Relaxed structures from a DFT study of CH3CH(CH3)NCCH2 adsorbed on Si-terminated NiSi2(111)

They can include metastable forms and reference structures, such as a clean host or a free molecule. Learned potentials proposed many of the starting structures, and made any amorphous part.

A slab (C5H9NNi36Si72), relaxed in rev-vdW-DF2 with the first 54 atoms held:
123
Lattice="11.5344 0 0 -5.7672 9.9891 0 0 0 30" pbc="T T F"
Si 0 2.22 6
Si 3.845 2.22 6
Si 7.69 2.22 6
Si -1.922 5.55 6
Si 1.922 5.55 6
Si 5.767 5.55 6
Si -3.845 8.879 6
Si 0 8.879 6
Si 3.845 8.879 6
Ni 1.922 1.11 6.785
Ni 5.767 1.11 6.785
Ni 9.612 1.11 6.785
Ni 0 4.44 6.785
Ni 3.845 4.44 6.785
Ni 7.69 4.44 6.785
Ni -1.922 7.769 6.785
Ni 1.922 7.769 6.785
Ni 5.767 7.769 6.785
Si 0 0 7.57
Si 3.845 0 7.57
Si 7.69 0 7.57
Si -1.922 3.33 7.57
Si 1.922 3.33 7.57
Si 5.767 3.33 7.57
Si -3.845 6.659 7.57
Si 0 6.659 7.57
Si 3.845 6.659 7.57
Si 1.922 1.11 9.139
Si 5.767 1.11 9.139
Si 9.612 1.11 9.139
Si 0 4.44 9.139
Si 3.845 4.44 9.139
Si 7.69 4.44 9.139
Si -1.922 7.769 9.139
Si 1.922 7.769 9.139
Si 5.767 7.769 9.139
Ni 0 0 9.924
Ni 3.845 0 9.924
Ni 7.69 0 9.924
Ni -1.922 3.33 9.924
Ni 1.922 3.33 9.924
Ni 5.767 3.33 9.924
Ni -3.845 6.659 9.924
Ni 0 6.659 9.924
Ni 3.845 6.659 9.924
Si 0 2.22 10.709
Si 3.845 2.22 10.709
Si 7.69 2.22 10.709
Si -1.922 5.55 10.709
Si 1.922 5.55 10.709
Si 5.767 5.55 10.709
Si -3.845 8.879 10.709
Si 0 8.879 10.709
Si 3.845 8.879 10.709
Si -1.889 3.312 12.277
Si 1.948 3.312 12.273
Si 5.804 3.313 12.281
Si -3.809 6.644 12.284
Si 0.011 6.638 12.267
Si 3.878 6.65 12.278
Si -5.731 9.974 12.275
Si -1.902 9.955 12.266
Si 1.954 9.971 12.276
Ni 3.871 2.169 13.036
Ni 1.929 5.546 13.037
Ni 0.021 8.853 13.048
Ni 0.039 2.204 13.066
Ni 7.729 2.199 13.052
Ni -1.891 5.521 13.093
Ni 5.814 5.544 13.063
Ni -3.815 8.864 13.088
Ni 3.885 8.871 13.058
Si 3.87 4.414 13.721
Si 5.806 1.084 13.823
Si 1.953 7.757 13.821
Si 1.954 1.092 13.886
Si 9.655 1.099 13.863
Si 0.041 4.417 13.889
Si 7.718 4.41 13.885
Si -1.893 7.746 13.876
Si 5.799 7.754 13.88
Si 3.904 2.178 15.402
Si 7.78 2.175 15.442
Si 1.966 5.543 15.408
Si 0.043 8.842 15.428
Si 3.907 8.888 15.444
Si 0.062 2.195 15.455
Si -1.854 5.506 15.492
Si 5.848 5.545 15.472
Si -3.785 8.873 15.483
Ni 3.906 4.425 15.941
Ni 5.843 1.073 16.107
Ni 1.98 7.766 16.103
Ni 2.006 1.133 16.215
Ni 9.688 1.095 16.174
Ni 0.112 4.402 16.215
Ni 7.737 4.383 16.2
Ni -1.876 7.734 16.183
Ni 5.816 7.763 16.194
Si -1.849 3.31 16.921
Si 5.738 3.272 16.895
Si -3.804 6.622 16.94
Si 0.079 6.647 16.919
Si 3.866 6.621 16.898
Si -5.696 9.983 16.912
Si -1.84 9.976 16.914
Si 1.978 9.962 16.884
Si 2.092 3.352 17.043
C 3.618 4.23 17.946
N 4.745 3.47 18.354
C 3.449 5.62 18.523
H 2.41 5.88 18.785
H 7.177 2.855 19.347
H 4.099 5.826 19.386
H 6.137 1.412 19.509
C 5.081 3.291 19.777
C 6.327 2.422 19.9
H 3.654 1.691 20.1
H 5.305 4.282 20.222
H 2.994 3.314 20.425
C 3.89 2.683 20.517
H 6.624 2.338 20.955
H 4.124 2.571 21.585

A slab (C5H9NNi36Si72), relaxed in rev-vdW-DF2 with the first 54 atoms held:
123
Lattice="11.5344 0 0 -5.7672 9.9891 0 0 0 30" pbc="T T F"
Si 0 2.22 6
Si 3.845 2.22 6
Si 7.69 2.22 6
Si -1.922 5.55 6
Si 1.922 5.55 6
Si 5.767 5.55 6
Si -3.845 8.879 6
Si 0 8.879 6
Si 3.845 8.879 6
Ni 1.922 1.11 6.785
Ni 5.767 1.11 6.785
Ni 9.612 1.11 6.785
Ni 0 4.44 6.785
Ni 3.845 4.44 6.785
Ni 7.69 4.44 6.785
Ni -1.922 7.769 6.785
Ni 1.922 7.769 6.785
Ni 5.767 7.769 6.785
Si 0 0 7.57
Si 3.845 0 7.57
Si 7.69 0 7.57
Si -1.922 3.33 7.57
Si 1.922 3.33 7.57
Si 5.767 3.33 7.57
Si -3.845 6.659 7.57
Si 0 6.659 7.57
Si 3.845 6.659 7.57
Si 1.922 1.11 9.139
Si 5.767 1.11 9.139
Si 9.612 1.11 9.139
Si 0 4.44 9.139
Si 3.845 4.44 9.139
Si 7.69 4.44 9.139
Si -1.922 7.769 9.139
Si 1.922 7.769 9.139
Si 5.767 7.769 9.139
Ni 0 0 9.924
Ni 3.845 0 9.924
Ni 7.69 0 9.924
Ni -1.922 3.33 9.924
Ni 1.922 3.33 9.924
Ni 5.767 3.33 9.924
Ni -3.845 6.659 9.924
Ni 0 6.659 9.924
Ni 3.845 6.659 9.924
Si 0 2.22 10.709
Si 3.845 2.22 10.709
Si 7.69 2.22 10.709
Si -1.922 5.55 10.709
Si 1.922 5.55 10.709
Si 5.767 5.55 10.709
Si -3.845 8.879 10.709
Si 0 8.879 10.709
Si 3.845 8.879 10.709
Si -1.871 3.309 12.267
Si 1.95 3.315 12.282
Si 5.797 3.318 12.278
Si -3.813 6.64 12.274
Si 0.043 6.627 12.265
Si 3.874 6.645 12.276
Si -5.741 9.971 12.277
Si -1.897 9.974 12.282
Si 1.959 9.97 12.272
Ni 7.752 2.213 13.038
Ni -1.875 5.524 13.047
Ni 0.038 8.829 13.035
Ni -3.819 8.857 13.05
Ni 0.036 2.192 13.093
Ni 3.865 2.214 13.064
Ni 1.962 5.536 13.088
Ni 5.798 5.538 13.058
Ni 3.872 8.863 13.066
Si 5.812 1.084 13.721
Si 7.733 4.426 13.824
Si -1.891 7.742 13.825
Si 1.967 1.079 13.887
Si 9.645 1.086 13.886
Si 0.044 4.415 13.875
Si 3.887 4.423 13.882
Si 1.961 7.753 13.883
Si 5.797 7.755 13.86
Si 7.757 2.209 15.408
Si -1.854 5.509 15.426
Si 5.817 5.554 15.444
Si -3.824 8.833 15.437
Si 0.053 8.834 15.401
Si 0.04 2.174 15.491
Si 3.876 2.212 15.474
Si 1.975 5.541 15.485
Si 3.893 8.852 15.457
Ni 5.814 1.093 15.941
Ni 7.745 4.432 16.106
Ni -1.886 7.73 16.107
Ni 1.987 1.05 16.201
Ni 9.613 1.07 16.212
Ni 0.067 4.401 16.181
Ni 3.909 4.43 16.196
Ni 1.952 7.79 16.213
Ni 5.804 7.751 16.171
Si -1.892 3.315 16.917
Si 1.992 3.289 16.941
Si 5.858 3.288 16.9
Si -3.793 6.631 16.878
Si 0.027 6.644 16.912
Si 3.883 6.649 16.916
Si -1.784 9.93 16.896
Si -5.729 9.965 16.918
Si 7.627 0.023 17.032
C 6.103 0.895 17.947
N 4.975 0.136 18.355
C 6.272 2.285 18.526
H 7.311 2.544 18.787
H 5.621 2.491 19.388
H -3.228 9.554 19.367
H -2.221 8.085 19.496
C -1.118 9.935 19.779
C -2.382 9.094 19.904
H 0.273 8.296 20.067
H 4.454 0.936 20.239
H 0.976 9.899 20.4
C 0.067 9.289 20.497
H -2.668 8.999 20.961
H -0.156 9.172 21.568

A slab (C5H9NNi36Si72), relaxed in rev-vdW-DF2 with the first 54 atoms held:
123
Lattice="11.5344 0 0 -5.7672 9.9891 0 0 0 30" pbc="T T F"
Si 0 2.22 6
Si 3.845 2.22 6
Si 7.69 2.22 6
Si -1.922 5.55 6
Si 1.922 5.55 6
Si 5.767 5.55 6
Si -3.845 8.879 6
Si 0 8.879 6
Si 3.845 8.879 6
Ni 1.922 1.11 6.785
Ni 5.767 1.11 6.785
Ni 9.612 1.11 6.785
Ni 0 4.44 6.785
Ni 3.845 4.44 6.785
Ni 7.69 4.44 6.785
Ni -1.922 7.769 6.785
Ni 1.922 7.769 6.785
Ni 5.767 7.769 6.785
Si 0 0 7.57
Si 3.845 0 7.57
Si 7.69 0 7.57
Si -1.922 3.33 7.57
Si 1.922 3.33 7.57
Si 5.767 3.33 7.57
Si -3.845 6.659 7.57
Si 0 6.659 7.57
Si 3.845 6.659 7.57
Si 1.922 1.11 9.139
Si 5.767 1.11 9.139
Si 9.612 1.11 9.139
Si 0 4.44 9.139
Si 3.845 4.44 9.139
Si 7.69 4.44 9.139
Si -1.922 7.769 9.139
Si 1.922 7.769 9.139
Si 5.767 7.769 9.139
Ni 0 0 9.924
Ni 3.845 0 9.924
Ni 7.69 0 9.924
Ni -1.922 3.33 9.924
Ni 1.922 3.33 9.924
Ni 5.767 3.33 9.924
Ni -3.845 6.659 9.924
Ni 0 6.659 9.924
Ni 3.845 6.659 9.924
Si 0 2.22 10.709
Si 3.845 2.22 10.709
Si 7.69 2.22 10.709
Si -1.922 5.55 10.709
Si 1.922 5.55 10.709
Si 5.767 5.55 10.709
Si -3.845 8.879 10.709
Si 0 8.879 10.709
Si 3.845 8.879 10.709
Si -1.887 3.315 12.275
Si 1.941 3.297 12.267
Si 5.797 3.316 12.276
Si -3.811 6.643 12.276
Si 0.027 6.64 12.273
Si 3.882 6.64 12.278
Si -5.731 9.973 12.284
Si -1.91 9.97 12.265
Si 1.958 9.978 12.282
Ni 3.866 2.195 13.048
Ni 1.951 5.5 13.037
Ni 0.004 8.875 13.035
Ni 0.026 2.203 13.092
Ni 7.726 2.214 13.05
Ni -1.883 5.534 13.065
Ni 5.808 5.534 13.06
Ni -3.809 8.854 13.089
Ni 3.896 8.866 13.063
Si 1.947 7.745 13.722
Si 5.8 1.1 13.823
Si 3.882 4.414 13.822
Si 1.952 1.087 13.876
Si 9.636 1.089 13.885
Si 0.034 4.423 13.889
Si 7.735 4.425 13.863
Si -1.884 7.746 13.886
Si 5.804 7.745 13.881
Si 3.884 2.186 15.428
Si 7.747 2.231 15.437
Si 1.989 5.5 15.408
Si 5.856 5.509 15.449
Si 0.045 8.862 15.401
Si 0.05 2.211 15.489
Si -1.862 5.525 15.455
Si -3.771 8.84 15.485
Si 3.933 8.859 15.473
Ni 1.99 7.742 15.942
Ni 5.825 1.104 16.105
Ni 3.921 4.4 16.105
Ni 1.966 1.075 16.183
Ni 9.639 1.088 16.199
Ni 7.767 4.422 16.174
Ni 0.076 4.463 16.215
Ni -1.808 7.738 16.215
Ni 5.836 7.722 16.197
Si -1.855 3.314 16.914
Si 2.002 3.315 16.92
Si 5.823 3.302 16.884
Si -3.764 6.637 16.918
Si 3.87 6.606 16.901
Si 1.91 9.903 16.896
Si -5.73 9.954 16.94
Si -1.843 9.977 16.913
Si 0.154 6.704 17.042
C 1.673 7.593 17.946
N 1.577 8.949 18.354
C 2.792 6.752 18.524
H 2.496 5.724 18.791
H 8.077 1.347 19.378
H 3.296 7.216 19.385
H 6.298 1.229 19.481
C 1.556 9.326 19.778
C 7.242 0.853 19.903
H -0.567 8.964 20.035
H 2.501 8.989 20.252
H 0.45 7.542 20.382
C 0.387 8.635 20.479
H 7.291 1.147 20.961
H 0.383 8.886 21.549

A slab (C5H9NNi36Si72), relaxed in rev-vdW-DF2 with the first 54 atoms held:
123
Lattice="11.5344 0 0 -5.7672 9.9891 0 0 0 30" pbc="T T F"
Si 0 2.22 6
Si 3.845 2.22 6
Si 7.69 2.22 6
Si -1.922 5.55 6
Si 1.922 5.55 6
Si 5.767 5.55 6
Si -3.845 8.879 6
Si 0 8.879 6
Si 3.845 8.879 6
Ni 1.922 1.11 6.785
Ni 5.767 1.11 6.785
Ni 9.612 1.11 6.785
Ni 0 4.44 6.785
Ni 3.845 4.44 6.785
Ni 7.69 4.44 6.785
Ni -1.922 7.769 6.785
Ni 1.922 7.769 6.785
Ni 5.767 7.769 6.785
Si 0 0 7.57
Si 3.845 0 7.57
Si 7.69 0 7.57
Si -1.922 3.33 7.57
Si 1.922 3.33 7.57
Si 5.767 3.33 7.57
Si -3.845 6.659 7.57
Si 0 6.659 7.57
Si 3.845 6.659 7.57
Si 1.922 1.11 9.139
Si 5.767 1.11 9.139
Si 9.612 1.11 9.139
Si 0 4.44 9.139
Si 3.845 4.44 9.139
Si 7.69 4.44 9.139
Si -1.922 7.769 9.139
Si 1.922 7.769 9.139
Si 5.767 7.769 9.139
Ni 0 0 9.924
Ni 3.845 0 9.924
Ni 7.69 0 9.924
Ni -1.922 3.33 9.924
Ni 1.922 3.33 9.924
Ni 5.767 3.33 9.924
Ni -3.845 6.659 9.924
Ni 0 6.659 9.924
Ni 3.845 6.659 9.924
Si 0 2.22 10.709
Si 3.845 2.22 10.709
Si 7.69 2.22 10.709
Si -1.922 5.55 10.709
Si 1.922 5.55 10.709
Si 5.767 5.55 10.709
Si -3.845 8.879 10.709
Si 0 8.879 10.709
Si 3.845 8.879 10.709
Si -1.889 3.32 12.278
Si 1.958 3.314 12.284
Si 5.778 3.308 12.267
Si -3.814 6.641 12.276
Si 0.036 6.644 12.275
Si 3.865 6.625 12.266
Si -5.731 9.972 12.281
Si -1.889 9.971 12.277
Si 1.948 9.971 12.273
Ni 7.696 2.216 13.037
Ni 5.788 5.523 13.049
Ni 3.871 8.828 13.035
Ni 0.047 2.214 13.063
Ni 3.876 2.191 13.093
Ni -1.883 5.541 13.058
Ni 1.951 5.534 13.088
Ni -3.805 8.858 13.052
Ni 0.039 8.863 13.066
Si 9.637 1.084 13.721
Si 7.72 4.427 13.821
Si 5.806 7.743 13.823
Si 1.95 1.079 13.886
Si 5.807 1.087 13.889
Si 0.031 4.423 13.88
Si 3.874 4.415 13.876
Si -1.88 7.758 13.863
Si 1.954 7.751 13.886
Si 7.733 2.212 15.408
Si 5.81 5.511 15.428
Si -1.861 5.557 15.444
Si -3.756 8.833 15.442
Si 3.904 8.836 15.401
Si 0.08 2.214 15.473
Si 3.913 2.175 15.492
Si 1.981 5.542 15.483
Si 0.061 8.854 15.455
Ni 9.673 1.095 15.942
Ni 7.747 4.435 16.103
Ni 5.842 7.731 16.107
Ni 1.968 1.052 16.201
Ni 5.878 1.071 16.215
Ni 0.048 4.433 16.194
Ni 3.89 4.403 16.183
Ni -1.847 7.754 16.174
Ni 2.006 7.792 16.215
Si 1.963 3.291 16.94
Si 5.846 3.316 16.919
Si 9.632 3.289 16.9
Si -3.789 6.631 16.884
Si 3.926 6.645 16.913
Si 0.07 6.652 16.912
Si 5.736 9.93 16.897
Si -1.85 9.968 16.921
Si 7.858 0.021 17.041
C 9.383 0.897 17.945
N 10.509 0.137 18.354
C 9.215 2.288 18.524
H 8.178 2.548 18.789
H 9.868 2.492 19.385
H -4.358 9.572 19.38
H 6.186 8.089 19.484
C 5.059 9.922 19.779
C -5.202 9.096 19.905
H 3.685 8.264 20.039
H -0.529 0.92 20.251
H 2.96 9.854 20.382
C 3.876 9.254 20.481
H -4.924 8.992 20.963
H 4.091 9.129 21.552

A slab (C5H9NNi36Si72), relaxed in rev-vdW-DF2 with the first 54 atoms held:
123
Lattice="11.5344 0 0 -5.7672 9.9891 0 0 0 30" pbc="T T F"
Si 0 2.22 6
Si 3.845 2.22 6
Si 7.69 2.22 6
Si -1.922 5.55 6
Si 1.922 5.55 6
Si 5.767 5.55 6
Si -3.845 8.879 6
Si 0 8.879 6
Si 3.845 8.879 6
Ni 1.922 1.11 6.785
Ni 5.767 1.11 6.785
Ni 9.612 1.11 6.785
Ni 0 4.44 6.785
Ni 3.845 4.44 6.785
Ni 7.69 4.44 6.785
Ni -1.922 7.769 6.785
Ni 1.922 7.769 6.785
Ni 5.767 7.769 6.785
Si 0 0 7.57
Si 3.845 0 7.57
Si 7.69 0 7.57
Si -1.922 3.33 7.57
Si 1.922 3.33 7.57
Si 5.767 3.33 7.57
Si -3.845 6.659 7.57
Si 0 6.659 7.57
Si 3.845 6.659 7.57
Si 1.922 1.11 9.139
Si 5.767 1.11 9.139
Si 9.612 1.11 9.139
Si 0 4.44 9.139
Si 3.845 4.44 9.139
Si 7.69 4.44 9.139
Si -1.922 7.769 9.139
Si 1.922 7.769 9.139
Si 5.767 7.769 9.139
Ni 0 0 9.924
Ni 3.845 0 9.924
Ni 7.69 0 9.924
Ni -1.922 3.33 9.924
Ni 1.922 3.33 9.924
Ni 5.767 3.33 9.924
Ni -3.845 6.659 9.924
Ni 0 6.659 9.924
Ni 3.845 6.659 9.924
Si 0 2.22 10.709
Si 3.845 2.22 10.709
Si 7.69 2.22 10.709
Si -1.922 5.55 10.709
Si 1.922 5.55 10.709
Si 5.767 5.55 10.709
Si -3.845 8.879 10.709
Si 0 8.879 10.709
Si 3.845 8.879 10.709
Si -1.884 3.33 12.267
Si 1.945 3.328 12.265
Si 5.798 3.316 12.273
Si -3.814 6.636 12.275
Si 0.032 6.636 12.284
Si 3.876 6.638 12.276
Si -5.741 9.97 12.276
Si -1.895 9.964 12.282
Si 1.957 9.967 12.278
Ni 0.032 2.214 13.048
Ni 3.851 2.219 13.035
Ni 7.747 2.22 13.037
Ni -1.895 5.536 13.091
Ni 1.962 5.532 13.089
Ni 5.801 5.524 13.065
Ni 0.037 8.842 13.063
Ni -3.821 8.851 13.05
Ni 3.879 8.852 13.06
Si 5.801 1.101 13.722
Si 1.947 1.087 13.823
Si 9.653 1.09 13.822
Si 0.034 4.426 13.876
Si 3.884 4.419 13.886
Si 7.721 4.419 13.889
Si 5.803 7.737 13.862
Si -1.892 7.76 13.885
Si 1.962 7.75 13.881
Si 0.049 2.203 15.428
Si 3.882 2.19 15.401
Si 7.766 2.187 15.408
Si -3.826 8.825 15.437
Si 3.924 8.823 15.449
Si -1.89 5.511 15.489
Si 1.993 5.505 15.485
Si 5.819 5.51 15.455
Si 0.061 8.814 15.473
Ni 5.825 1.065 15.942
Ni 1.956 1.063 16.105
Ni 9.684 1.065 16.105
Ni 0.052 4.42 16.182
Ni 3.929 4.357 16.215
Ni 7.707 4.363 16.215
Ni 1.998 7.734 16.197
Ni 5.821 7.712 16.174
Ni -1.89 7.758 16.199
Si 7.749 0.006 16.901
Si 3.913 0.055 16.896
Si -1.87 3.269 16.92
Si 1.973 3.267 16.912
Si -3.798 6.61 16.914
Si 0.049 6.645 16.94
Si 3.905 6.601 16.918
Si -5.716 9.955 16.884
Si 5.806 3.174 17.041
C 5.795 1.415 17.946
N 4.573 0.819 18.354
C 7.083 0.867 18.525
H 7.825 1.636 18.791
H 6.933 0.198 19.385
H -2.871 8.962 19.385
H 2.084 0.562 19.471
C 4.233 0.654 19.778
C -2.878 9.936 19.902
H 3.454 2.664 20.02
H 5.005 0.019 20.259
H 5.195 2.523 20.372
C 4.224 2.017 20.47
H -3.111 9.753 20.96
H 4.005 1.898 21.541
